Relaxed crystal structures

MgZnSb2 (P212121), relaxed in r2SCAN+rVV10:
{"group": "P2_12_12_1", "cell": {"a": 6.193, "b": 8.116, "c": 8.273}, "sites": [["Zn", "4a", 0.4557, 0.1068, 0.8741], ["Mg", "4a", 0.5142, 0.8817, 0.1529], ["Sb", "4a", 0.1304, 0.089, 0.1094], ["Sb", "4a", 0.8311, 0.9269, 0.9081]]}

MgCdSb2 (P212121), relaxed in r2SCAN+rVV10:
{"group": "P2_12_12_1", "cell": {"a": 6.359, "b": 8.38, "c": 8.572}, "sites": [["Mg", "4a", 0.4624, 0.1172, 0.8624], ["Cd", "4a", 0.5342, 0.8762, 0.1373], ["Sb", "4a", 0.148, 0.077, 0.1031], ["Sb", "4a", 0.8562, 0.9295, 0.9004]]}
